Relaxed structures from a DFT study of Mn on Ga's site at the As core of the 30° Shockley partial in GaAs (F-43m)

They can include metastable forms and reference structures, such as a clean host or a free molecule. Learned potentials proposed many of the starting structures, and made any amorphous part.

The defect in the dipole's cell (As288Ga287Mn, net moment 4 μB), relaxed in r2SCAN:
576
Lattice="21.4436 -19.6645 0.9696 20.3312 19.6645 -0.8532 0 0 16.0337" pbc="T T T"
As 12.504 9.422 -0.363
Ga 28.723 10.225 -0.287
As 17.193 6.131 -0.184
As 24.151 6.122 -0.153
Ga 19.511 6.939 -0.152
Ga 26.457 6.937 -0.205
As 19.487 9.393 -0.166
As 26.427 9.388 -0.21
Ga 14.832 10.223 -0.235
Ga 21.803 10.205 -0.16
As 14.859 12.683 -0.208
Ga 24.113 13.475 -0.152
As 21.914 2.851 -0.07
Ga 17.253 3.678 -0.115
Ga 24.218 3.67 -0.097
As 21.803 12.66 -0.125
Ga 17.188 13.491 -0.135
As 24.134 15.928 -0.076
Ga 22.024 0.399 0.048
As 17.253 15.947 -0.048
Ga 19.582 16.779 -0.022
Ga 15.202 0.418 0.06
Ga 26.862 -2.858 0.238
As 12.957 -0.453 0.15
Ga 12.985 -2.91 0.291
As 31.643 -3.584 0.395
Ga 10.729 -6.298 0.471
Ga 31.624 -6.067 0.494
As 10.755 -3.89 0.477
As 8.392 -7.006 0.595
Ga 6.097 -2.907 0.724
Ga 33.999 -2.808 0.859
As 6.132 -0.441 0.871
Ga 3.899 0.442 0.968
As 41.223 -0.422 1.098
Ga 38.933 0.413 1.161
As 4.206 2.883 1.201
Ga 6.578 3.671 1.216
As 34.162 -0.365 1.282
As 6.649 6.136 1.353
Ga 34.489 3.749 1.506
As 34.528 6.19 1.537
Ga 9.003 6.935 1.519
Ga 11.329 10.256 1.613
As 11.488 2.765 1.719
As 32.191 2.995 1.676
As 13.684 6.122 1.712
Ga 29.909 6.997 1.673
As 29.892 9.436 1.694
As 9.589 -0.612 1.77
Ga 13.756 3.658 1.835
As 27.623 6.135 1.79
Ga 16.005 6.94 1.803
As 16 9.4 1.782
As 22.961 9.389 1.841
Ga 18.323 10.211 1.836
Ga 25.27 10.202 1.803
As 25.263 12.653 1.833
As 18.434 2.857 1.914
As 25.383 2.856 1.911
Ga 20.744 3.67 1.922
Ga 27.68 3.678 1.851
As 20.679 6.123 1.861
Ga 22.99 6.935 1.852
As 18.339 12.669 1.872
Ga 20.658 13.487 1.891
As 23.219 -0.42 2.05
As 30.043 -0.408 1.955
Ga 25.519 0.403 2.01
As 20.709 15.943 1.975
Ga 23.025 16.775 1.957
As 16.275 -0.415 2.118
Ga 11.789 0.387 2.12
Ga 18.572 0.408 2.074
As 18.728 -16.788 2.208
Ga 21.04 -15.956 2.172
As 21.109 -13.501 2.25
As 21.044 -3.685 2.193
Ga 16.407 -2.867 2.222
Ga 23.357 -2.871 2.194
Ga 16.5 -12.668 2.312
Ga 23.432 -12.686 2.256
As 16.505 -10.219 2.336
As 23.454 -10.228 2.288
Ga 18.814 -9.405 2.291
Ga 25.78 -9.416 2.329
As 18.791 -6.952 2.276
As 25.77 -6.958 2.306
Ga 21.104 -6.138 2.258
As 14.115 -3.704 2.311
As 28.052 -3.677 2.285
Ga 30.373 -2.821 2.322
Ga 14.156 -6.156 2.354
Ga 28.095 -6.134 2.378
Ga 9.556 -2.998 2.408
Ga 32.169 0.654 2.38
As 30.449 -10.249 2.483
Ga 11.877 -9.438 2.468
As 11.861 -6.996 2.496
As 32.794 -6.93 2.535
Ga 7.236 -6.201 2.616
As 7.254 -3.759 2.671
Ga 7.499 0.422 2.743
Ga 35.135 -6.149 2.755
As 35.19 -3.69 2.842
Ga 37.545 -2.889 2.935
As 2.828 -0.426 2.976
Ga 0.546 0.421 3.037
As 37.788 -0.435 3.147
Ga 35.505 0.367 3.248
As 7.808 2.836 3.23
As 35.616 2.857 3.462
Ga 10.205 3.566 3.605
As 10.166 6.062 3.575
Ga 33.38 6.99 3.562
As 12.494 9.402 3.645
Ga 31.084 3.847 3.69
As 31.052 6.261 3.68
Ga 12.491 6.922 3.69
Ga 28.737 10.223 3.719
As 28.842 2.861 3.842
As 17.19 6.125 3.824
Ga 26.464 6.947 3.8
As 19.49 9.394 3.842
As 26.432 9.399 3.797
Ga 14.824 10.217 3.773
Ga 21.806 10.21 3.849
As 14.846 12.682 3.804
As 14.955 2.852 3.87
As 21.919 2.854 3.936
Ga 17.268 3.67 3.909
Ga 24.22 3.67 3.91
As 24.159 6.125 3.853
Ga 19.509 6.938 3.857
As 21.817 12.668 3.882
Ga 17.177 13.487 3.879
Ga 24.131 13.488 3.855
As 24.183 15.947 3.928
Ga 22.06 0.402 4.045
Ga 28.913 0.38 3.98
As 17.233 15.944 3.972
Ga 19.56 16.775 3.992
As 19.767 -0.418 4.067
As 26.628 -0.421 4.058
Ga 15.064 0.407 4.101
As 22.178 -16.782 4.172
Ga 17.577 -15.962 4.229
Ga 24.509 -15.953 4.18
As 17.578 -3.69 4.222
As 24.532 -3.692 4.221
Ga 19.879 -2.869 4.188
As 12.748 -0.458 4.227
As 17.642 -13.503 4.299
As 24.59 -13.498 4.263
Ga 19.953 -12.683 4.262
Ga 26.929 -12.693 4.315
As 19.968 -10.226 4.292
As 26.955 -10.227 4.346
Ga 22.286 -9.412 4.288
As 15.329 -6.963 4.343
As 22.268 -6.956 4.272
Ga 17.632 -6.142 4.282
Ga 24.589 -6.146 4.295
Ga 12.947 -2.897 4.315
Ga 26.849 -2.866 4.254
As 13.051 -10.239 4.439
Ga 15.351 -9.411 4.352
As 29.299 -6.93 4.409
As 31.66 -3.582 4.4
Ga 29.287 -9.404 4.459
Ga 10.671 -6.139 4.489
Ga 31.63 -6.066 4.501
As 10.637 -3.662 4.501
As 8.385 -6.995 4.605
Ga 6.172 -2.898 4.72
As 6.418 -0.435 4.815
Ga 34.039 -2.846 4.853
Ga 4.092 0.418 4.935
Ga 32.254 0.649 4.863
As 41.149 -0.425 5.128
Ga 38.862 0.416 5.204
As 4.253 2.875 5.193
Ga 6.61 3.674 5.237
As 34.378 -0.432 5.277
As 6.651 6.136 5.356
Ga 34.509 3.754 5.484
As 34.536 6.194 5.546
Ga 8.995 6.921 5.543
As 32.228 2.975 5.64
Ga 11.329 10.252 5.621
As 11.392 2.782 5.734
As 13.676 6.111 5.732
Ga 29.904 7.004 5.711
As 29.891 9.441 5.715
Ga 13.728 3.646 5.826
Ga 27.671 3.683 5.829
As 27.618 6.138 5.798
Ga 16.007 6.932 5.812
As 15.996 9.393 5.788
As 22.961 9.387 5.849
Ga 18.322 10.206 5.843
Ga 25.27 10.197 5.813
As 25.258 12.647 5.848
As 30.243 -0.351 5.949
As 18.45 2.856 5.927
As 25.377 2.855 5.92
Ga 20.756 3.671 5.933
As 20.682 6.123 5.868
Ga 22.993 6.935 5.857
As 18.342 12.664 5.876
Ga 20.662 13.486 5.894
Ga 23.034 16.782 5.948
Ga 18.598 0.406 6.049
Ga 25.482 0.402 6.049
As 20.717 15.943 5.972
As 16.308 -0.424 6.072
As 23.193 -0.423 6.077
As 18.713 -16.786 6.221
Ga 21.03 -15.954 6.185
As 21.041 -3.687 6.208
Ga 16.414 -2.875 6.218
Ga 23.352 -2.873 6.206
As 21.105 -13.499 6.259
Ga 16.505 -12.665 6.318
Ga 23.428 -12.677 6.266
As 16.506 -10.216 6.349
As 23.454 -10.221 6.295
Ga 18.815 -9.404 6.303
Ga 25.783 -9.41 6.339
As 18.789 -6.951 6.29
As 25.778 -6.949 6.313
Ga 21.101 -6.14 6.271
As 14.124 -3.718 6.298
As 28.076 -3.658 6.289
Ga 30.402 -2.785 6.32
Ga 11.633 0.384 6.287
Ga 11.877 -9.443 6.443
As 11.866 -7.003 6.439
Ga 14.164 -6.167 6.353
Ga 28.106 -6.121 6.385
As 30.453 -10.263 6.485
As 32.789 -6.934 6.545
Ga 7.228 -6.211 6.633
Ga 9.525 -3.006 6.628
As 7.226 -3.771 6.715
Ga 35.129 -6.15 6.775
As 35.174 -3.689 6.878
As 2.87 -0.415 6.911
Ga 7.352 0.438 6.946
Ga 37.524 -2.879 6.955
Ga 0.581 0.422 6.99
As 37.703 -0.419 7.202
As 9.518 -0.614 7.261
Ga 35.407 0.444 7.337
As 7.759 2.857 7.278
As 35.597 2.902 7.481
Ga 10.152 3.601 7.643
As 10.154 6.081 7.601
Ga 33.373 6.995 7.569
Ga 31.086 3.729 7.677
As 31.071 6.181 7.679
Ga 12.488 6.929 7.707
As 12.493 9.405 7.655
Ga 28.724 10.224 7.73
As 28.815 2.885 7.841
As 17.195 6.132 7.833
Ga 26.458 6.936 7.811
As 26.427 9.388 7.806
Ga 14.827 10.212 7.782
As 14.854 12.674 7.809
Ga 29 0.44 7.914
As 14.951 2.851 7.864
As 21.92 2.851 7.949
Ga 17.262 3.68 7.906
Ga 24.222 3.67 7.922
As 24.152 6.122 7.864
Ga 19.515 6.94 7.865
As 19.488 9.394 7.851
Ga 21.804 10.207 7.857
As 21.805 12.662 7.892
Ga 17.185 13.486 7.882
Ga 24.115 13.478 7.865
As 24.138 15.932 7.939
As 26.7 -0.409 8.034
As 17.25 15.943 7.968
Ga 19.58 16.777 7.993
As 19.728 -0.417 8.089
Ga 15.215 0.412 8.08
Ga 22.028 0.398 8.066
As 22.193 -16.782 8.168
Ga 17.574 -15.957 8.244
Ga 24.526 -15.956 8.173
As 17.564 -3.686 8.235
As 24.543 -3.684 8.227
Ga 19.868 -2.868 8.2
As 12.97 -0.458 8.176
As 17.64 -13.5 8.31
As 24.592 -13.5 8.263
Ga 19.952 -12.68 8.273
Ga 26.929 -12.698 8.327
As 19.972 -10.224 8.301
Ga 22.289 -9.408 8.298
As 22.274 -6.953 8.279
Ga 17.622 -6.14 8.294
Ga 24.595 -6.14 8.301
Ga 12.989 -2.918 8.313
Ga 26.861 -2.857 8.254
As 13.03 -10.22 8.449
As 26.955 -10.232 8.354
Ga 15.34 -9.413 8.364
As 15.315 -6.962 8.359
As 29.295 -6.938 8.416
As 31.643 -3.586 8.411
Ga 29.289 -9.415 8.464
Ga 10.731 -6.303 8.489
Ga 31.624 -6.07 8.511
As 10.757 -3.895 8.498
As 8.393 -7.007 8.612
Ga 6.101 -2.898 8.736
Ga 33.998 -2.809 8.876
As 6.14 -0.424 8.876
Ga 3.902 0.445 8.981
As 41.22 -0.424 9.112
Ga 38.932 0.412 9.176
As 4.219 2.887 9.214
As 34.162 -0.366 9.299
Ga 6.587 3.685 9.281
As 6.639 6.144 9.381
Ga 34.489 3.748 9.523
As 34.528 6.19 9.554
Ga 8.987 6.926 9.576
Ga 11.328 10.251 9.634
As 11.422 2.81 9.71
As 32.191 2.994 9.693
As 13.687 6.129 9.74
Ga 29.909 6.997 9.69
As 29.892 9.436 9.711
As 9.58 -0.62 9.787
Ga 13.74 3.671 9.826
As 27.623 6.135 9.807
Ga 16.014 6.942 9.823
As 15.999 9.4 9.8
Ga 25.271 10.202 9.819
As 18.437 2.856 9.932
As 25.385 2.856 9.929
Ga 20.747 3.67 9.939
Ga 27.682 3.679 9.869
As 20.68 6.123 9.878
Ga 22.992 6.936 9.869
As 22.961 9.389 9.857
Ga 18.323 10.211 9.853
As 18.338 12.669 9.889
As 25.263 12.653 9.85
Ga 20.657 13.486 9.907
As 30.043 -0.408 9.971
Ga 25.521 0.403 10.028
As 20.707 15.943 9.991
Ga 23.023 16.774 9.971
As 16.278 -0.415 10.141
As 23.221 -0.421 10.068
Ga 11.764 0.399 10.108
Ga 18.575 0.407 10.093
As 18.725 -16.788 10.221
Ga 21.035 -15.956 10.183
As 21.046 -3.686 10.211
Ga 16.409 -2.868 10.24
Ga 23.358 -2.872 10.211
As 21.108 -13.501 10.265
Ga 16.5 -12.669 10.329
Ga 23.431 -12.683 10.273
As 23.452 -10.226 10.303
Ga 18.815 -9.406 10.309
Ga 25.779 -9.415 10.347
As 18.792 -6.953 10.294
As 25.769 -6.957 10.322
Ga 21.105 -6.139 10.276
As 14.117 -3.703 10.332
As 28.052 -3.677 10.3
Ga 30.373 -2.821 10.338
As 16.506 -10.22 10.354
Ga 14.157 -6.157 10.374
Ga 28.094 -6.133 10.392
Ga 9.557 -3.007 10.43
Ga 32.169 0.654 10.397
As 30.449 -10.259 10.498
Ga 11.877 -9.439 10.486
As 11.862 -6.996 10.516
As 32.793 -6.935 10.551
Ga 7.235 -6.201 10.631
As 7.251 -3.758 10.685
Ga 35.134 -6.152 10.772
Ga 7.488 0.423 10.767
As 35.19 -3.692 10.859
Ga 37.545 -2.891 10.951
As 2.826 -0.426 10.986
Ga 0.544 0.421 11.048
As 37.789 -0.436 11.163
Ga 35.506 0.367 11.264
As 7.793 2.832 11.277
As 35.616 2.856 11.478
As 10.159 6.07 11.614
Ga 33.38 6.99 11.579
Ga 10.183 3.577 11.658
Ga 31.085 3.847 11.708
As 31.052 6.262 11.697
Ga 12.487 6.925 11.722
As 12.493 9.404 11.666
Ga 28.737 10.226 11.736
As 17.19 6.126 11.844
Ga 26.465 6.948 11.817
As 26.433 9.4 11.813
Ga 14.823 10.218 11.793
As 14.846 12.683 11.821
As 14.931 2.857 11.871
As 28.843 2.861 11.86
Ga 17.253 3.671 11.915
Ga 24.22 3.671 11.927
As 24.16 6.125 11.871
Ga 19.51 6.937 11.875
As 19.489 9.393 11.859
Ga 21.806 10.209 11.865
As 21.815 12.666 11.899
Ga 17.177 13.487 11.896
Ga 24.128 13.485 11.872
As 24.176 15.942 11.944
Ga 28.914 0.38 11.997
As 21.919 2.853 11.953
As 17.233 15.945 11.989
Ga 19.561 16.775 12.009
As 19.767 -0.418 12.086
As 26.629 -0.422 12.075
Ga 15.05 0.412 12.113
Ga 22.061 0.402 12.063
As 22.17 -16.782 12.18
Ga 17.577 -15.963 12.245
Ga 24.495 -15.95 12.184
As 17.579 -3.69 12.24
As 24.533 -3.692 12.238
Ga 19.88 -2.869 12.206
As 12.726 -0.429 12.233
As 17.642 -13.504 12.316
As 24.586 -13.495 12.279
Ga 19.953 -12.683 12.279
As 19.969 -10.226 12.309
Ga 22.287 -9.412 12.306
As 22.269 -6.956 12.289
Ga 17.633 -6.142 12.3
Ga 24.59 -6.146 12.312
Ga 12.938 -2.877 12.324
Ga 26.85 -2.866 12.271
Ga 26.924 -12.686 12.35
As 26.953 -10.222 12.364
Ga 15.351 -9.412 12.37
As 15.33 -6.964 12.361
As 29.298 -6.926 12.421
As 31.66 -3.581 12.415
As 13.051 -10.239 12.457
Ga 29.286 -9.398 12.471
Ga 10.671 -6.136 12.507
Ga 31.63 -6.065 12.516
As 10.635 -3.657 12.524
As 8.384 -6.991 12.621
Ga 6.163 -2.907 12.735
As 6.402 -0.45 12.828
Ga 34.039 -2.845 12.869
Ga 4.082 0.417 12.948
Ga 32.255 0.65 12.88
As 41.151 -0.424 13.144
Ga 38.864 0.415 13.22
As 4.215 2.875 13.194
As 34.379 -0.431 13.294
Ga 6.558 3.667 13.271
As 6.655 6.136 13.375
Ga 34.511 3.753 13.501
As 34.537 6.194 13.563
Ga 9.001 6.946 13.59
Ga 11.327 10.259 13.641
As 32.229 2.975 13.657
Ga 29.904 7.006 13.728
As 29.89 9.442 13.731
As 11.371 2.819 13.758
Ga 13.699 3.643 13.835
Ga 27.672 3.683 13.846
As 13.674 6.114 13.756
As 27.618 6.139 13.815
Ga 16.001 6.933 13.83
As 15.998 9.395 13.806
Ga 25.269 10.198 13.829
As 18.439 2.857 13.937
As 25.377 2.855 13.937
Ga 20.748 3.67 13.946
As 20.681 6.123 13.885
Ga 22.992 6.934 13.874
As 22.96 9.387 13.865
Ga 18.322 10.207 13.859
As 25.257 12.647 13.865
As 18.342 12.665 13.893
Ga 20.661 13.486 13.911
As 30.243 -0.351 13.966
As 20.716 15.943 13.989
Ga 23.032 16.781 13.966
As 16.299 -0.42 14.085
As 23.193 -0.423 14.095
Ga 18.589 0.408 14.063
Ga 25.483 0.402 14.066
As 18.713 -16.786 14.237
Ga 21.029 -15.954 14.199
As 21.041 -3.687 14.225
Ga 16.409 -2.871 14.232
Ga 23.352 -2.873 14.223
As 21.104 -13.499 14.276
Ga 16.506 -12.666 14.336
Ga 23.426 -12.678 14.284
As 23.454 -10.221 14.313
Ga 18.816 -9.404 14.32
As 18.79 -6.952 14.308
As 25.778 -6.948 14.331
Ga 21.102 -6.14 14.288
As 14.118 -3.708 14.306
As 28.076 -3.657 14.306
Ga 30.402 -2.784 14.337
Ga 11.611 0.426 14.304
As 16.507 -10.216 14.367
Ga 25.783 -9.408 14.358
Ga 14.161 -6.16 14.366
Ga 28.106 -6.12 14.4
As 30.447 -10.244 14.495
Ga 11.877 -9.442 14.46
As 11.865 -7 14.456
As 32.79 -6.928 14.561
Ga 9.521 -2.986 14.648
Ga 7.228 -6.208 14.65
As 7.224 -3.77 14.732
Ga 35.13 -6.146 14.792
As 35.175 -3.686 14.895
As 2.869 -0.418 14.929
Ga 37.525 -2.877 14.972
Ga 0.581 0.422 15.008
Ga 7.304 0.436 14.963
As 37.705 -0.417 15.219
As 7.712 2.827 15.245
As 9.497 -0.594 15.275
Ga 35.409 0.444 15.354
As 35.599 2.902 15.499
As 10.164 6.087 15.595
Ga 33.373 6.995 15.585
Ga 31.087 3.729 15.694
As 31.071 6.181 15.695
Ga 12.463 6.949 15.72
Mn 10.097 3.568 15.757
Ga 29 0.44 15.93
As 14.943 2.855 15.878
As 28.815 2.885 15.857
As 19.723 -0.415 16.103
As 26.7 -0.409 16.051
As 22.186 -16.783 16.185
Ga 24.517 -15.958 16.191
As 17.561 -3.685 16.249
As 24.543 -3.684 16.244
Ga 19.865 -2.867 16.215
Ga 17.578 -15.957 16.262
As 17.641 -13.5 16.328
As 24.592 -13.501 16.28
Ga 19.953 -12.682 16.29
Ga 26.932 -12.7 16.341
As 19.972 -10.225 16.319
Ga 22.29 -9.41 16.315
As 22.275 -6.954 16.297
Ga 17.62 -6.138 16.31
Ga 24.596 -6.14 16.319
As 26.955 -10.232 16.371
Ga 15.339 -9.411 16.379
As 15.314 -6.959 16.372
As 29.295 -6.932 16.434
As 13.03 -10.219 16.465
Ga 29.288 -9.408 16.48
